Relaxed crystal structures

Ni3Rh5Pt (Imm2), relaxed in PBEsol:
{"group": "Imm2", "cell": {"a": 7.987, "b": 3.653, "c": 7.844}, "sites": [["Ni", "2a", 0, 0, 0], ["Ni", "4c", 0.3317, 0, 0.0019], ["Pt", "2a", 0, 0, 0.3374], ["Rh", "4c", 0.3352, 0, 0.3358], ["Rh", "2a", 0, 0, 0.6693], ["Rh", "4c", 0.3311, 0, 0.6624]]}
